Relaxed surfaces of MgMo2O4 (Fd-3m)

Miller indices refer to the conventional cell with roughly a = 9.0 Å. A slab's termination, or an adsorbate's site, needn't be the most stable one. Unless it was free, the lattice is the bulk crystal's, which may come from another functional.

A (110) slab with H added as an adsorbate (HMg8Mo16O32, net moment 1 μB), relaxed in r2SCAN+U with the first 17 atoms held:
57
Lattice="6.1805 0 0 0 8.8684 0 0 0 27.0529" pbc="T T F"
O 0.13 6.553 6.084
O 6.137 2.469 6.313
Mo 6.159 4.736 6.261
Mo 1.465 2.092 7.606
O 4.618 4.322 7.619
Mg 0.091 7.815 7.574
O 1.659 0.128 7.709
Mo 4.673 2.08 7.694
O 1.432 4.287 7.673
O 4.698 0.075 7.752
Mg 3.019 5.288 8.002
O 3.052 2.125 9.139
O 6.177 2.345 9.147
Mo 6.109 4.458 9.195
O 0.039 6.589 9.241
Mo 3.155 8.864 9.151
O 3.054 6.718 9.254
Mg 6.171 1.082 10.732
Mg 3.08 3.285 10.748
O 1.495 4.51 10.655
O 4.655 4.515 10.744
Mo 4.638 6.671 10.697
O 1.6 8.793 10.725
Mo 1.538 6.667 10.773
O 4.571 8.792 10.813
O 6.144 6.57 12.212
O 3.119 6.727 12.23
O 3.112 2.137 12.344
O 6.134 2.292 12.319
Mo 0.031 4.431 12.259
Mo 3.044 8.865 12.301
O 4.592 0.083 13.823
Mo 1.532 2.223 13.774
O 1.48 4.356 13.83
O 4.688 4.36 13.75
Mg 3.085 5.52 13.81
Mg 6.171 7.73 13.801
O 1.574 0.076 13.893
Mo 4.621 2.232 13.856
O 3.03 2.151 15.306
O 0.023 2.275 15.303
Mo 3.122 0.025 15.391
Mo 6.114 4.419 15.4
O 0.036 6.551 15.401
O 3.076 6.771 15.413
Mg 0.04 0.824 16.551
O 4.582 4.483 16.819
Mo 4.604 6.477 16.834
Mg 2.995 3.366 16.907
O 1.427 4.549 16.852
Mo 1.611 6.53 16.929
O 1.631 8.721 16.883
O 4.631 8.716 16.941
O 3.151 6.754 18.278
Mo 3.198 0.004 18.478
O 3.118 2.154 18.452
H 3.426 2.574 19.259

A (110) slab with H added as an adsorbate (HMg8Mo16O32, net moment 1 μB), relaxed in r2SCAN+U with the first 17 atoms held:
57
Lattice="6.1805 0 0 0 8.8684 0 0 0 27.0529" pbc="T T F"
O 0.13 6.553 6.084
O 6.137 2.469 6.313
Mo 6.159 4.736 6.261
Mo 1.465 2.092 7.606
O 4.618 4.322 7.619
Mg 0.091 7.815 7.574
O 1.659 0.128 7.709
Mo 4.673 2.08 7.694
O 1.432 4.287 7.673
O 4.698 0.075 7.752
Mg 3.019 5.288 8.002
O 3.052 2.125 9.139
O 6.177 2.345 9.147
Mo 6.109 4.458 9.195
O 0.039 6.589 9.241
Mo 3.155 8.864 9.151
O 3.054 6.718 9.254
Mg 6.171 1.081 10.733
Mg 3.079 3.285 10.748
O 1.494 4.51 10.658
O 4.655 4.514 10.745
Mo 4.638 6.67 10.696
O 1.6 8.793 10.723
Mo 1.539 6.667 10.773
O 4.571 8.79 10.812
O 6.144 6.567 12.211
O 3.119 6.725 12.23
O 3.107 2.137 12.344
O 6.127 2.292 12.319
Mo 0.029 4.429 12.262
Mo 3.044 8.864 12.3
O 4.597 0.083 13.816
Mo 1.524 2.227 13.772
O 1.474 4.358 13.837
O 4.688 4.359 13.757
Mg 3.083 5.516 13.808
Mg 6.17 7.723 13.802
O 1.565 0.079 13.882
Mo 4.616 2.231 13.857
O 3.021 2.153 15.305
O 0.018 2.276 15.304
Mo 3.115 0.025 15.374
Mo 6.111 4.418 15.412
O 0.032 6.549 15.413
O 3.073 6.77 15.405
Mg 0.035 0.799 16.523
O 4.578 4.487 16.829
Mo 4.589 6.485 16.835
Mg 2.993 3.365 16.911
O 1.424 4.556 16.867
Mo 1.618 6.542 16.934
O 1.627 8.714 16.855
O 4.608 8.725 16.924
O 3.152 6.782 18.296
Mo 3.285 0.025 18.548
O 3.203 2.179 18.484
H 3.682 2.629 19.185

A (110) slab with H added as an adsorbate (HMg8Mo16O32, net moment 1 μB), relaxed in r2SCAN+U with the first 17 atoms held:
57
Lattice="6.1805 0 0 0 8.8684 0 0 0 27.0529" pbc="T T F"
O 0.13 6.553 6.084
O 6.137 2.469 6.313
Mo 6.159 4.736 6.261
Mo 1.465 2.092 7.606
O 4.618 4.322 7.619
Mg 0.091 7.815 7.574
O 1.659 0.128 7.709
Mo 4.673 2.08 7.694
O 1.432 4.287 7.673
O 4.698 0.075 7.752
Mg 3.019 5.288 8.002
O 3.052 2.125 9.139
O 6.177 2.345 9.147
Mo 6.109 4.458 9.195
O 0.039 6.589 9.241
Mo 3.155 8.864 9.151
O 3.054 6.718 9.254
Mg 6.176 1.091 10.735
O 1.483 4.509 10.674
O 4.652 4.514 10.739
Mo 4.644 6.673 10.695
O 1.594 8.796 10.714
Mg 3.072 3.285 10.758
Mo 1.529 6.67 10.776
O 4.589 8.793 10.79
O 6.142 6.581 12.229
O 3.114 6.728 12.217
Mo 3.06 0 12.265
O 6.121 2.296 12.332
Mo 0.004 4.438 12.267
O 3.084 2.139 12.362
O 4.62 4.349 13.716
O 4.608 0.095 13.784
Mo 1.504 2.222 13.803
Mg 3.054 5.549 13.826
Mg 0 7.757 13.84
O 1.638 0.061 13.869
Mo 4.606 2.233 13.869
O 1.408 4.376 13.886
O 3.02 2.146 15.316
O 6.172 2.312 15.331
Mo 3.177 8.853 15.335
Mo 6.028 4.454 15.37
O 6.119 6.568 15.42
O 3.215 6.728 15.414
O 1.549 8.704 16.658
Mg 0.199 1.198 16.92
Mg 2.622 3.298 16.938
O 1.23 4.578 16.854
O 4.672 0.041 17.039
O 4.435 4.449 17.013
Mo 1.372 6.632 16.995
Mo 4.597 6.735 16.959
H 5.025 4.254 17.755
Mo 2.866 0.312 18.09
O 1.745 1.933 18.11
O 3.089 7.111 18.278

A (110) slab with H added as an adsorbate (HMg8Mo16O32, net moment 1 μB), relaxed in r2SCAN+U with the first 17 atoms held:
57
Lattice="6.1805 0 0 0 8.8684 0 0 0 27.0529" pbc="T T F"
O 0.13 6.553 6.084
O 6.137 2.469 6.313
Mo 6.159 4.736 6.261
Mo 1.465 2.092 7.606
O 4.618 4.322 7.619
Mg 0.091 7.815 7.574
O 1.659 0.128 7.709
Mo 4.673 2.08 7.694
O 1.432 4.287 7.673
O 4.698 0.075 7.752
Mg 3.019 5.288 8.002
O 3.052 2.125 9.139
O 6.177 2.345 9.147
Mo 6.109 4.458 9.195
O 0.039 6.589 9.241
Mo 3.155 8.864 9.151
O 3.054 6.718 9.254
Mg 0.004 1.099 10.741
O 1.483 4.51 10.674
O 4.652 4.525 10.742
Mo 4.646 6.684 10.692
O 1.601 8.799 10.719
Mg 3.076 3.289 10.757
Mo 1.529 6.673 10.776
O 4.594 8.805 10.784
O 6.141 6.596 12.228
O 3.118 6.742 12.211
Mo 3.074 0.015 12.267
O 6.133 2.315 12.33
Mo 0.007 4.456 12.268
O 3.105 2.157 12.37
O 4.635 4.374 13.748
O 4.627 0.101 13.778
Mo 1.516 2.246 13.803
Mg 3.037 5.563 13.815
Mg 0.035 7.771 13.839
O 1.645 0.102 13.867
Mo 4.63 2.244 13.877
O 1.406 4.393 13.885
Mo 3.185 0 15.326
O 3.045 2.166 15.306
O 0.015 2.326 15.343
Mo 6.05 4.461 15.394
O 0.003 6.569 15.408
O 2.964 6.774 15.386
O 1.587 8.7 16.68
Mg 0.243 1.204 16.928
Mg 2.684 3.291 16.945
O 1.293 4.59 16.872
Mo 1.554 6.595 16.923
O 4.719 0.061 17.022
O 4.495 4.42 17.038
Mo 4.738 6.724 16.975
H 5.043 4.227 17.812
Mo 2.931 0.312 18.083
O 1.806 1.94 18.11
O 3.119 7.108 18.263

A (110) slab with H added as an adsorbate (HMg8Mo16O32, net moment 1 μB), relaxed in r2SCAN+U with the first 17 atoms held:
57
Lattice="6.1805 0 0 0 8.8684 0 0 0 27.0529" pbc="T T F"
O 0.13 6.553 6.084
O 6.137 2.469 6.313
Mo 6.159 4.736 6.261
Mo 1.465 2.092 7.606
O 4.618 4.322 7.619
Mg 0.091 7.815 7.574
O 1.659 0.128 7.709
Mo 4.673 2.08 7.694
O 1.432 4.287 7.673
O 4.698 0.075 7.752
Mg 3.019 5.288 8.002
O 3.052 2.125 9.139
O 6.177 2.345 9.147
Mo 6.109 4.458 9.195
O 0.039 6.589 9.241
Mo 3.155 8.864 9.151
O 3.054 6.718 9.254
Mg 6.171 1.086 10.726
O 1.485 4.509 10.673
O 4.656 4.511 10.744
Mo 4.644 6.668 10.698
O 1.588 8.793 10.706
Mg 3.072 3.283 10.757
Mo 1.531 6.67 10.777
O 4.583 8.788 10.796
O 6.144 6.58 12.23
O 3.118 6.72 12.223
O 6.117 2.299 12.312
Mo 0.013 4.439 12.27
Mo 3.043 8.859 12.264
O 3.074 2.13 12.354
O 4.625 4.365 13.723
O 4.577 0.079 13.798
Mo 1.488 2.223 13.794
Mo 4.607 2.225 13.845
Mg 3.016 5.546 13.84
Mg 6.173 7.753 13.841
O 1.61 0.067 13.861
O 1.414 4.356 13.892
O 3.032 2.123 15.272
O 6.151 2.313 15.317
Mo 3.134 8.843 15.34
Mo 5.941 4.445 15.379
O 6.1 6.548 15.412
O 2.872 6.74 15.427
O 1.494 8.718 16.69
O 4.409 4.515 16.795
Mg 0.172 1.243 16.923
Mg 2.857 3.321 16.861
Mo 1.432 6.677 16.949
O 4.654 0.082 17.037
O 1.255 4.527 17
Mo 4.631 6.647 16.959
H 0.818 4.2 17.798
O 1.804 2.023 18.033
Mo 2.883 0.354 18.058
O 3.005 7.136 18.249

A (110) slab with H added as an adsorbate (HMg8Mo16O32, net moment 1 μB), relaxed in r2SCAN+U with the first 17 atoms held:
57
Lattice="6.1805 0 0 0 8.8684 0 0 0 27.0529" pbc="T T F"
O 0.13 6.553 6.084
O 6.137 2.469 6.313
Mo 6.159 4.736 6.261
Mo 1.465 2.092 7.606
O 4.618 4.322 7.619
Mg 0.091 7.815 7.574
O 1.659 0.128 7.709
Mo 4.673 2.08 7.694
O 1.432 4.287 7.673
O 4.698 0.075 7.752
Mg 3.019 5.288 8.002
O 3.052 2.125 9.139
O 6.177 2.345 9.147
Mo 6.109 4.458 9.195
O 0.039 6.589 9.241
Mo 3.155 8.864 9.151
O 3.054 6.718 9.254
Mg 6.171 1.083 10.732
Mg 3.08 3.284 10.749
O 1.496 4.51 10.655
O 4.657 4.515 10.745
Mo 4.638 6.672 10.697
O 1.599 8.793 10.725
Mo 1.538 6.667 10.774
O 4.57 8.792 10.812
O 6.144 6.572 12.212
O 3.118 6.726 12.231
O 3.117 2.137 12.344
O 6.143 2.294 12.32
Mo 0.033 4.433 12.259
Mo 3.044 8.865 12.301
O 4.686 4.36 13.748
O 4.6 0.083 13.808
Mo 1.539 2.223 13.779
O 1.478 4.357 13.834
Mg 3.085 5.522 13.812
Mg 6.178 7.73 13.804
O 1.58 0.077 13.903
Mo 4.628 2.232 13.853
O 3.044 2.155 15.305
O 0.028 2.275 15.304
Mo 3.161 0.028 15.387
Mo 6.102 4.416 15.399
O 0.028 6.546 15.403
O 3.082 6.774 15.418
Mg 0.03 0.831 16.556
O 4.569 4.491 16.816
Mg 2.984 3.369 16.906
O 1.413 4.555 16.855
Mo 1.605 6.523 16.919
Mo 4.597 6.499 16.854
O 1.634 8.729 16.885
O 4.628 8.727 16.924
O 3.138 6.737 18.287
O 2.869 2.13 18.433
Mo 2.957 8.842 18.488
H 2.64 2.539 19.271

A (110) slab with H added as an adsorbate (HMg8Mo16O32, net moment 1 μB), relaxed in r2SCAN+U with the first 17 atoms held:
57
Lattice="6.1805 0 0 0 8.8684 0 0 0 27.0529" pbc="T T F"
O 0.13 6.553 6.084
O 6.137 2.469 6.313
Mo 6.159 4.736 6.261
Mo 1.465 2.092 7.606
O 4.618 4.322 7.619
Mg 0.091 7.815 7.574
O 1.659 0.128 7.709
Mo 4.673 2.08 7.694
O 1.432 4.287 7.673
O 4.698 0.075 7.752
Mg 3.019 5.288 8.002
O 3.052 2.125 9.139
O 6.177 2.345 9.147
Mo 6.109 4.458 9.195
O 0.039 6.589 9.241
Mo 3.155 8.864 9.151
O 3.054 6.718 9.254
Mg 6.175 1.093 10.726
O 1.492 4.512 10.66
O 4.651 4.52 10.739
Mo 4.641 6.676 10.698
O 1.591 8.795 10.712
Mg 3.075 3.288 10.754
Mo 1.532 6.67 10.779
O 4.585 8.796 10.797
O 6.143 6.595 12.231
O 3.118 6.729 12.23
Mo 3.049 0.003 12.267
O 6.119 2.311 12.306
Mo 0.023 4.45 12.257
O 3.076 2.141 12.351
O 4.66 4.37 13.728
O 4.573 0.096 13.815
Mo 4.607 2.243 13.846
Mo 1.49 2.251 13.787
Mg 3.056 5.54 13.848
Mg 6.177 7.796 13.816
O 1.618 0.085 13.859
O 1.43 4.385 13.861
O 3.023 2.139 15.264
O 6.152 2.362 15.316
Mo 6.001 4.493 15.398
O 0 6.641 15.437
Mo 3.125 8.863 15.353
O 3.05 6.741 15.456
O 1.443 8.645 16.666
Mg 2.827 3.381 16.85
O 4.415 4.568 16.752
O 1.371 4.653 16.81
Mg 0.177 1.251 16.905
Mo 1.446 6.55 16.948
Mo 4.629 6.638 16.908
O 4.634 0.089 17.036
Mo 2.839 0.335 18.02
O 1.849 1.998 17.983
H 6.163 6.631 18.104
O 2.934 7.041 18.144

A (110) slab with H added as an adsorbate (HMg8Mo16O32, net moment 3 μB), relaxed in r2SCAN+U with the first 17 atoms held:
57
Lattice="6.1805 0 0 0 8.8684 0 0 0 27.0529" pbc="T T F"
O 0.13 6.553 6.084
O 6.137 2.469 6.313
Mo 6.159 4.736 6.261
Mo 1.465 2.092 7.606
O 4.618 4.322 7.619
Mg 0.091 7.815 7.574
O 1.659 0.128 7.709
Mo 4.673 2.08 7.694
O 1.432 4.287 7.673
O 4.698 0.075 7.752
Mg 3.019 5.288 8.002
O 3.052 2.125 9.139
O 6.177 2.345 9.147
Mo 6.109 4.458 9.195
O 0.039 6.589 9.241
Mo 3.155 8.864 9.151
O 3.054 6.718 9.254
Mg 6.171 1.084 10.719
Mg 3.078 3.29 10.749
O 1.496 4.514 10.656
O 4.655 4.519 10.739
Mo 4.641 6.672 10.703
O 1.589 8.792 10.706
Mo 1.534 6.669 10.782
O 4.58 8.791 10.802
O 6.142 6.588 12.238
O 3.117 6.722 12.239
O 3.087 2.13 12.335
O 6.126 2.302 12.295
Mo 0.026 4.443 12.251
Mo 3.037 8.861 12.265
O 4.654 4.358 13.706
O 4.555 0.083 13.819
Mo 1.504 2.228 13.765
Mo 4.614 2.233 13.831
O 1.453 4.364 13.842
Mg 6.151 7.765 13.847
O 1.595 0.062 13.857
Mg 3.063 5.545 13.873
O 3.035 2.142 15.253
O 6.168 2.316 15.294
Mo 3.095 8.864 15.344
Mo 6.021 4.442 15.357
O 6.121 6.595 15.476
O 3.005 6.753 15.491
O 4.435 4.62 16.698
O 1.417 8.63 16.674
Mg 2.838 3.398 16.826
O 1.358 4.641 16.805
Mg 0.177 1.245 16.899
O 4.622 0.074 17.033
Mo 1.411 6.542 16.967
Mo 4.585 6.648 16.979
Mo 2.836 0.315 18.013
O 1.877 1.993 17.961
H 6.118 6.609 18.143
O 2.885 7.004 18.176

A (110) slab with H added as an adsorbate (HMg8Mo16O32, net moment 1 μB), relaxed in r2SCAN+U with the first 17 atoms held:
57
Lattice="6.1805 0 0 0 8.8684 0 0 0 27.0529" pbc="T T F"
O 0.13 6.553 6.084
O 6.137 2.469 6.313
Mo 6.159 4.736 6.261
Mo 1.465 2.092 7.606
O 4.618 4.322 7.619
Mg 0.091 7.815 7.574
O 1.659 0.128 7.709
Mo 4.673 2.08 7.694
O 1.432 4.287 7.673
O 4.698 0.075 7.752
Mg 3.019 5.288 8.002
O 3.052 2.125 9.139
O 6.177 2.345 9.147
Mo 6.109 4.458 9.195
O 0.039 6.589 9.241
Mo 3.155 8.864 9.151
O 3.054 6.718 9.254
Mg 6.17 1.085 10.727
O 1.487 4.509 10.673
O 4.661 4.509 10.748
Mo 4.645 6.667 10.699
O 1.589 8.793 10.706
Mg 3.073 3.282 10.757
Mo 1.529 6.67 10.777
O 4.582 8.787 10.795
O 6.144 6.578 12.235
O 3.114 6.718 12.217
O 6.108 2.297 12.313
Mo 0.019 4.437 12.273
Mo 3.042 8.858 12.265
O 3.063 2.133 12.357
O 4.631 4.356 13.718
O 4.586 0.09 13.791
Mo 1.476 2.221 13.797
Mo 4.598 2.224 13.846
Mg 3.042 5.54 13.829
O 1.612 0.053 13.86
O 1.407 4.364 13.918
Mg 6.159 7.743 13.854
O 3.01 2.139 15.274
O 6.137 2.306 15.324
Mo 3.15 8.858 15.338
Mo 5.918 4.435 15.393
O 6.07 6.534 15.433
O 3.162 6.759 15.384
O 1.491 8.703 16.654
O 4.358 4.523 16.811
Mg 0.154 1.213 16.918
Mg 2.8 3.315 16.873
Mo 4.51 6.617 16.939
O 4.625 0.067 17.049
O 1.185 4.506 17.042
Mo 1.319 6.673 17.008
H 0.761 4.162 17.837
O 1.765 1.995 18.036
Mo 2.84 0.321 18.063
O 3.021 7.103 18.267

A (110) slab with H added as an adsorbate (HMg8Mo16O32, net moment 1 μB), relaxed in r2SCAN+U with the first 17 atoms held:
57
Lattice="6.1805 0 0 0 8.8684 0 0 0 27.0529" pbc="T T F"
O 0.13 6.553 6.084
O 6.137 2.469 6.313
Mo 6.159 4.736 6.261
Mo 1.465 2.092 7.606
O 4.618 4.322 7.619
Mg 0.091 7.815 7.574
O 1.659 0.128 7.709
Mo 4.673 2.08 7.694
O 1.432 4.287 7.673
O 4.698 0.075 7.752
Mg 3.019 5.288 8.002
O 3.052 2.125 9.139
O 6.177 2.345 9.147
Mo 6.109 4.458 9.195
O 0.039 6.589 9.241
Mo 3.155 8.864 9.151
O 3.054 6.718 9.254
Mg 6.171 1.082 10.733
Mg 3.081 3.285 10.748
O 1.497 4.51 10.656
O 4.658 4.516 10.746
Mo 4.639 6.672 10.697
O 1.597 8.793 10.722
Mo 1.537 6.668 10.773
O 4.57 8.793 10.809
O 6.145 6.572 12.215
O 3.118 6.727 12.228
O 3.113 2.14 12.347
O 6.14 2.295 12.317
Mo 0.033 4.434 12.261
Mo 3.043 8.867 12.297
O 4.685 4.359 13.745
O 4.608 0.086 13.79
Mo 1.532 2.228 13.78
O 1.471 4.363 13.845
Mg 3.083 5.519 13.807
Mg 6.178 7.729 13.808
O 1.576 0.08 13.894
Mo 4.629 2.231 13.852
O 3.043 2.159 15.302
O 0.026 2.282 15.308
Mo 3.172 0.031 15.365
Mo 6.081 4.42 15.409
O 0.009 6.553 15.419
O 3.078 6.774 15.406
Mg 0.049 0.843 16.567
O 4.539 4.521 16.81
Mg 2.969 3.377 16.897
O 1.391 4.568 16.871
Mo 1.602 6.523 16.91
Mo 4.573 6.553 16.865
O 1.661 8.726 16.861
O 4.634 8.757 16.9
O 3.111 6.783 18.311
O 2.704 2.157 18.438
Mo 2.837 8.866 18.548
H 2.333 2.606 19.201
